Relaxed structures: P-4m2 AlGaAs2(100) [zincblende (110)] on Immm CsS(011)

4 cells of AlGaAs2(100) on 3 of CsS(011), with [02-1] along [31-1]; the film is strained by +1.6% and −3.7% in the plane and +0.2% along its normal. The learned potential PET-MAD placed the film on the substrate, for up to three pairs of terminations. DFT then relaxed up to 6 Å on each side of the interface, with the rest of the substrate held and the rest of the film rigid, and the same atoms of each slab alone.

The interface (24 Al, 48 As, 24 Cs, 24 Ga and 24 S atoms), relaxed in r2SCAN+rVV10:
144
Lattice="-7.6976 -5.7597 0 7.6976 -5.7597 0 0 0 57.6" pbc="T T F"
Cs -0.004 -8.969 6.775
Cs -2.57 -3.21 6.775
Cs 2.562 -3.21 6.775
S -5.139 -5.458 7.277
S -0.007 -5.458 7.277
S 5.125 -5.458 7.277
S -5.139 -4.126 8.924
S -0.007 -4.126 8.924
S 5.125 -4.126 8.924
Cs -2.573 -6.41 9.426
Cs 2.559 -6.41 9.426
Cs -0.007 -0.65 9.426
Cs -5.132 -4.29 12.421
Cs 0 -4.29 12.421
Cs 5.132 -4.29 12.421
S -2.566 -6.574 12.941
S 2.566 -6.574 12.941
S 0 -0.815 12.941
S 0 -10.994 14.565
S -2.566 -5.234 14.565
S 2.566 -5.234 14.565
Cs -5.132 -7.518 15.085
Cs 0 -7.518 15.085
Cs 5.132 -7.518 15.085
Cs 0 -11.144 18.076
Cs -2.566 -5.384 18.076
Cs 2.566 -5.384 18.076
S -5.132 -7.668 18.596
S 0 -7.668 18.596
S 5.132 -7.668 18.596
S -5.132 -6.328 20.22
S 0 -6.328 20.22
S 5.132 -6.328 20.22
Cs -2.566 -8.613 20.739
Cs 2.566 -8.613 20.739
Cs 0 -2.853 20.739
Cs -5.023 -6.602 23.754
Cs 5.126 -6.601 23.756
Cs 0.05 -6.602 23.933
S 0.054 -3.088 23.971
S -2.456 -8.937 24.369
S 2.561 -8.937 24.366
S 0.054 -1.788 25.64
S -2.696 -7.731 26.108
S 2.8 -7.729 26.104
Cs 0.053 -9.871 26.278
Cs -2.267 -4.064 26.282
Cs 2.372 -4.068 26.28
As 0.055 -6.249 28.311
As -3.928 -6.164 28.45
As 4.04 -6.167 28.447
Al -1.969 -7.584 28.488
Al 2.079 -7.584 28.487
As 0.057 -0.638 28.633
Al -1.901 -1.734 29.259
Al 2.014 -1.734 29.26
As -1.879 -9.172 30.443
As 1.99 -9.171 30.445
Ga 0.057 -10.647 30.547
Ga 0.056 -5.135 30.482
Ga -3.868 -4.988 30.587
Ga 3.982 -4.991 30.585
As -1.866 -3.636 30.673
As 1.98 -3.638 30.672
Al -1.876 -7.866 32.543
Al 1.987 -7.865 32.544
As -3.815 -6.395 32.591
As 0.055 -6.405 32.582
As 3.928 -6.396 32.592
Al -1.838 -2.099 32.614
Al 1.952 -2.1 32.613
As 0.058 -0.57 32.565
Ga 0.056 -10.746 34.585
As -1.868 -9.268 34.586
As 1.981 -9.268 34.586
Ga -3.793 -4.986 34.585
Ga 0.056 -4.986 34.585
Ga 3.905 -4.986 34.585
As -1.868 -3.508 34.586
As 1.981 -3.508 34.586
Al -1.867 -7.868 36.587
Al 1.981 -7.868 36.587
As -3.791 -6.405 36.587
As 0.058 -6.405 36.587
As 3.907 -6.405 36.587
Al -1.867 -2.108 36.587
Al 1.981 -2.108 36.587
As 0.058 -0.645 36.587
Ga 0.056 -10.746 38.588
As -1.868 -9.268 38.588
As 1.981 -9.268 38.588
Ga -3.793 -4.986 38.588
Ga 0.056 -4.986 38.588
Ga 3.905 -4.986 38.588
As -1.868 -3.508 38.588
As 1.981 -3.508 38.588
Al -1.867 -7.868 40.59
Al 1.981 -7.868 40.59
As -3.791 -6.405 40.59
As 0.058 -6.405 40.59
As 3.907 -6.405 40.59
Al -1.867 -2.108 40.59
Al 1.981 -2.108 40.59
As 0.058 -0.645 40.59
Ga 0.056 -10.746 42.591
As -1.868 -9.268 42.591
As 1.981 -9.268 42.591
Ga -3.793 -4.986 42.591
Ga 0.056 -4.986 42.591
Ga 3.905 -4.986 42.591
As -1.868 -3.508 42.591
As 1.981 -3.508 42.591
Al -1.867 -7.868 44.593
Al 1.981 -7.868 44.593
As -3.791 -6.405 44.593
As 0.058 -6.405 44.593
As 3.907 -6.405 44.593
Al -1.867 -2.108 44.593
Al 1.981 -2.108 44.593
As 0.058 -0.645 44.593
Ga 0.061 -10.728 46.567
As -1.863 -9.242 46.617
As 1.986 -9.242 46.617
Ga -3.788 -4.968 46.567
Ga 0.061 -4.968 46.567
Ga 3.91 -4.968 46.567
As -1.863 -3.482 46.617
As 1.986 -3.482 46.617
As -3.786 -6.412 48.562
As 0.062 -6.412 48.562
As 3.911 -6.412 48.562
As 0.062 -0.652 48.562
Al -1.861 -7.884 48.698
Al 1.988 -7.884 48.698
Al -1.861 -2.125 48.698
Al 1.988 -2.125 48.698
Ga 0.059 -10.325 50.108
Ga -3.79 -4.565 50.108
Ga 0.059 -4.565 50.108
Ga 3.908 -4.565 50.108
As -1.865 -9.118 50.831
As 1.984 -9.118 50.831
As -1.865 -3.358 50.831
As 1.984 -3.358 50.831

The strained slab of P-4m2 AlGaAs2(100) [zincblende (110)] alone (24 Al, 48 As and 24 Ga atoms), relaxed in r2SCAN+rVV10:
96
Lattice="-7.6976 -5.7597 0 7.6976 -5.7597 0 0 0 35.84" pbc="T T F"
As -3.793 -6.207 6.669
As 0.055 -6.207 6.669
As 3.904 -6.207 6.669
As 0.055 -0.448 6.669
Al -1.869 -7.435 7.363
Al 1.98 -7.435 7.363
Al -1.869 -1.675 7.363
Al 1.98 -1.675 7.363
Ga 0.057 -10.763 8.824
Ga -3.792 -5.003 8.824
Ga 0.057 -5.003 8.824
Ga 3.906 -5.004 8.824
As -1.867 -9.28 8.924
As 1.981 -9.28 8.924
As -1.867 -3.52 8.924
As 1.981 -3.52 8.924
Al -1.868 -7.853 10.931
Al 1.981 -7.853 10.931
As -3.793 -6.368 10.894
As 0.056 -6.368 10.894
As 3.905 -6.368 10.894
Al -1.868 -2.094 10.931
Al 1.981 -2.094 10.931
As 0.056 -0.608 10.893
Ga 0.055 -10.745 12.918
As -1.868 -9.267 12.918
As 1.98 -9.267 12.918
Ga -3.793 -4.985 12.918
Ga 0.055 -4.985 12.918
Ga 3.904 -4.985 12.918
As -1.869 -3.507 12.918
As 1.98 -3.507 12.918
Al -1.868 -7.867 14.92
Al 1.981 -7.867 14.92
As -3.791 -6.404 14.92
As 0.057 -6.404 14.92
As 3.906 -6.404 14.92
Al -1.868 -2.107 14.92
Al 1.981 -2.107 14.92
As 0.057 -0.644 14.92
Ga 0.055 -10.745 16.921
As -1.868 -9.267 16.921
As 1.98 -9.267 16.921
Ga -3.793 -4.985 16.921
Ga 0.055 -4.985 16.921
Ga 3.904 -4.985 16.921
As -1.869 -3.507 16.921
As 1.98 -3.507 16.921
Al -1.868 -7.867 18.922
Al 1.981 -7.867 18.922
As -3.791 -6.404 18.922
As 0.057 -6.404 18.922
As 3.906 -6.404 18.922
Al -1.868 -2.107 18.922
Al 1.981 -2.107 18.922
As 0.057 -0.644 18.922
Ga 0.055 -10.745 20.924
As -1.868 -9.267 20.924
As 1.98 -9.267 20.924
Ga -3.793 -4.985 20.924
Ga 0.055 -4.985 20.924
Ga 3.904 -4.985 20.924
As -1.869 -3.507 20.924
As 1.98 -3.507 20.924
Al -1.868 -7.867 22.925
Al 1.981 -7.867 22.925
As -3.791 -6.404 22.925
As 0.057 -6.404 22.925
As 3.906 -6.404 22.925
Al -1.868 -2.107 22.925
Al 1.981 -2.107 22.925
As 0.057 -0.644 22.925
Ga 0.061 -10.727 24.9
As -1.864 -9.241 24.949
As 1.985 -9.241 24.949
Ga -3.788 -4.967 24.9
Ga 0.061 -4.967 24.9
Ga 3.91 -4.967 24.9
As -1.864 -3.481 24.949
As 1.985 -3.481 24.949
As -3.787 -6.411 26.895
As 0.062 -6.411 26.895
As 3.911 -6.411 26.895
As 0.062 -0.651 26.895
Al -1.861 -7.883 27.031
Al 1.987 -7.883 27.031
Al -1.861 -2.124 27.031
Al 1.987 -2.124 27.031
Ga 0.058 -10.323 28.44
Ga -3.79 -4.564 28.44
Ga 0.058 -4.564 28.44
Ga 3.907 -4.564 28.44
As -1.865 -9.117 29.164
As 1.984 -9.117 29.164
As -1.865 -3.357 29.164
As 1.984 -3.357 29.164

The interface (24 Al, 48 As, 24 Cs, 24 Ga and 24 S atoms), relaxed in r2SCAN+rVV10:
144
Lattice="-7.6976 -5.7597 0 7.6976 -5.7597 0 0 0 57.6" pbc="T T F"
Cs -0.004 -8.969 6.598
Cs -2.57 -3.21 6.598
Cs 2.562 -3.21 6.598
S -5.139 -5.458 7.101
S -0.007 -5.458 7.101
S 5.125 -5.458 7.101
S -5.139 -4.126 8.747
S -0.007 -4.126 8.747
S 5.125 -4.126 8.747
Cs -2.573 -6.41 9.249
Cs 2.559 -6.41 9.249
Cs -0.007 -0.65 9.249
Cs -5.132 -4.29 12.245
Cs 0 -4.29 12.245
Cs 5.132 -4.29 12.245
S -2.566 -6.574 12.764
S 2.566 -6.574 12.764
S 0 -0.815 12.764
S 0 -10.994 14.389
S -2.566 -5.234 14.389
S 2.566 -5.234 14.389
Cs -5.132 -7.518 14.908
Cs 0 -7.518 14.908
Cs 5.132 -7.518 14.908
Cs 0 -11.144 17.9
Cs -2.566 -5.384 17.9
Cs 2.566 -5.384 17.9
S -5.132 -7.668 18.419
S 0 -7.668 18.419
S 5.132 -7.668 18.419
S -5.132 -6.328 20.043
S 0 -6.328 20.043
S 5.132 -6.328 20.043
Cs -2.566 -8.613 20.563
Cs 2.566 -8.613 20.563
Cs 0 -2.853 20.563
Cs -5.103 -6.55 23.632
Cs 0.077 -6.489 23.556
Cs 5.234 -6.539 23.683
S -2.481 -8.779 23.91
S 2.632 -8.806 23.981
S 0.016 -3.122 24.429
S -2.478 -7.488 25.585
S 2.583 -7.533 25.664
S 0.262 -1.869 26.104
Cs 0.016 -9.638 26.212
Cs -2.677 -3.966 26.22
Cs 2.891 -4.043 26.208
As 5.445 -6.15 28.441
As -5.955 -6.107 28.51
As 1.539 -6.223 28.584
Ga -0.24 -1.762 28.617
As -2.173 -6.279 28.665
Ga 3.529 -7.41 29.09
Ga -4.14 -7.419 29.266
Ga -0.287 -7.469 29.378
Al 5.465 -5.022 30.623
As -0.283 -3.36 30.578
Al -6.023 -4.974 30.673
Al -2.169 -4.89 30.677
Al 1.566 -4.926 30.668
As -4.13 -3.449 30.719
As -0.293 -9.33 30.834
As 3.549 -3.524 30.766
Ga -4.127 -7.799 32.745
Ga 3.557 -7.792 32.734
As -6.054 -6.334 32.72
As -2.209 -6.3 32.711
As 1.624 -6.312 32.711
As 5.485 -6.33 32.71
Ga -0.287 -2.054 32.678
Ga -0.295 -7.789 32.771
As -0.288 -9.218 34.722
Al -6.062 -4.921 34.722
Al -2.213 -4.921 34.722
Al 1.636 -4.921 34.722
Al 5.485 -4.921 34.722
As -4.137 -3.458 34.722
As -0.288 -3.458 34.722
As 3.561 -3.458 34.722
Ga -4.139 -7.799 36.724
Ga -0.29 -7.799 36.724
Ga 3.559 -7.799 36.724
As -6.062 -6.322 36.724
As -2.214 -6.322 36.724
As 1.635 -6.322 36.724
As 5.484 -6.322 36.724
Ga -0.29 -2.04 36.724
As -0.288 -9.218 38.725
Al -6.062 -4.921 38.725
Al -2.213 -4.921 38.725
Al 1.636 -4.921 38.725
Al 5.485 -4.921 38.725
As -4.137 -3.458 38.725
As -0.288 -3.458 38.725
As 3.561 -3.458 38.725
Ga -4.139 -7.799 40.726
Ga -0.29 -7.799 40.726
Ga 3.559 -7.799 40.726
As -6.062 -6.322 40.727
As -2.214 -6.322 40.727
As 1.635 -6.322 40.727
As 5.484 -6.322 40.727
Ga -0.29 -2.04 40.726
As -0.288 -9.218 42.728
Al -6.062 -4.921 42.728
Al -2.213 -4.921 42.728
Al 1.636 -4.921 42.728
Al 5.485 -4.921 42.728
As -4.137 -3.458 42.728
As -0.288 -3.458 42.728
As 3.561 -3.458 42.728
Ga -4.139 -7.799 44.729
Ga -0.29 -7.799 44.729
Ga 3.559 -7.799 44.729
As -6.062 -6.322 44.729
As -2.214 -6.322 44.729
As 1.635 -6.322 44.729
As 5.484 -6.322 44.729
Ga -0.29 -2.04 44.729
As -0.288 -9.188 46.746
Al -6.061 -4.906 46.717
Al -2.213 -4.907 46.717
Al 1.636 -4.907 46.717
Al 5.485 -4.907 46.717
As -4.137 -3.428 46.746
As -0.288 -3.428 46.746
As 3.561 -3.428 46.746
As -6.057 -6.332 48.715
As -2.208 -6.332 48.715
As 1.641 -6.332 48.715
As 5.49 -6.332 48.715
Ga -4.131 -7.817 48.819
Ga -0.282 -7.817 48.819
Ga 3.567 -7.817 48.819
Ga -0.282 -2.057 48.819
Al 1.634 -10.253 50.284
Al -2.215 -4.493 50.284
Al 1.634 -4.493 50.284
Al 5.483 -4.493 50.284
As -0.29 -9.023 50.971
As -4.138 -3.263 50.971
As -0.29 -3.263 50.971
As 3.559 -3.263 50.971

The strained slab of P-4m2 AlGaAs2(100) [zincblende (110)] alone (24 Al, 48 As and 24 Ga atoms), relaxed in r2SCAN+rVV10:
96
Lattice="-7.6976 -5.7597 0 7.6976 -5.7597 0 0 0 35.84" pbc="T T F"
As -6.066 -6.173 6.678
As -2.217 -6.174 6.678
As 1.632 -6.173 6.679
As 5.481 -6.173 6.678
Ga -4.144 -7.38 7.4
Ga -0.294 -7.379 7.4
Ga 3.556 -7.381 7.399
Ga -0.293 -1.62 7.399
Al -6.062 -4.941 8.81
Al -2.214 -4.941 8.809
Al 1.636 -4.941 8.81
Al 5.484 -4.942 8.81
As -0.289 -9.229 8.944
As -4.139 -3.469 8.944
As -0.29 -3.47 8.944
As 3.559 -3.469 8.944
Ga -4.14 -7.788 10.939
Ga -0.292 -7.789 10.94
Ga 3.557 -7.79 10.94
As -6.065 -6.303 10.889
As -2.216 -6.302 10.889
As 1.633 -6.302 10.888
As 5.482 -6.303 10.889
Ga -0.291 -2.03 10.939
As -0.294 -9.224 12.913
Al -6.069 -4.928 12.913
Al -2.22 -4.928 12.913
Al 1.629 -4.928 12.913
Al 5.478 -4.928 12.913
As -4.143 -3.464 12.913
As -0.294 -3.464 12.913
As 3.554 -3.464 12.913
Ga -4.145 -7.806 14.914
Ga -0.297 -7.806 14.914
Ga 3.552 -7.806 14.914
As -6.069 -6.328 14.915
As -2.22 -6.328 14.915
As 1.628 -6.328 14.915
As 5.477 -6.328 14.915
Ga -0.297 -2.046 14.914
As -0.294 -9.224 16.916
Al -6.069 -4.928 16.916
Al -2.22 -4.928 16.916
Al 1.629 -4.928 16.916
Al 5.478 -4.928 16.916
As -4.143 -3.464 16.916
As -0.294 -3.464 16.916
As 3.554 -3.464 16.916
Ga -4.145 -7.806 18.917
Ga -0.297 -7.806 18.917
Ga 3.552 -7.806 18.917
As -6.069 -6.328 18.917
As -2.22 -6.328 18.917
As 1.628 -6.328 18.917
As 5.477 -6.328 18.917
Ga -0.297 -2.046 18.917
As -0.294 -9.224 20.919
Al -6.069 -4.928 20.919
Al -2.22 -4.928 20.919
Al 1.629 -4.928 20.919
Al 5.478 -4.928 20.919
As -4.143 -3.464 20.919
As -0.294 -3.464 20.919
As 3.554 -3.464 20.919
Ga -4.145 -7.806 22.92
Ga -0.297 -7.806 22.92
Ga 3.552 -7.806 22.92
As -6.069 -6.328 22.92
As -2.22 -6.328 22.92
As 1.628 -6.328 22.92
As 5.477 -6.328 22.92
Ga -0.297 -2.046 22.92
As -0.295 -9.194 24.937
Al -6.068 -4.913 24.908
Al -2.219 -4.913 24.908
Al 1.629 -4.913 24.908
Al 5.478 -4.913 24.908
As -4.144 -3.434 24.937
As -0.295 -3.434 24.937
As 3.554 -3.434 24.937
As -6.063 -6.339 26.906
As -2.215 -6.339 26.906
As 1.634 -6.339 26.906
As 5.483 -6.339 26.906
Ga -4.138 -7.823 27.01
Ga -0.289 -7.823 27.01
Ga 3.56 -7.823 27.01
Ga -0.289 -2.063 27.01
Al 1.627 -10.259 28.475
Al -2.222 -4.5 28.475
Al 1.627 -4.5 28.475
Al 5.476 -4.5 28.475
As -0.296 -9.029 29.162
As -4.145 -3.27 29.162
As -0.296 -3.27 29.162
As 3.552 -3.27 29.162
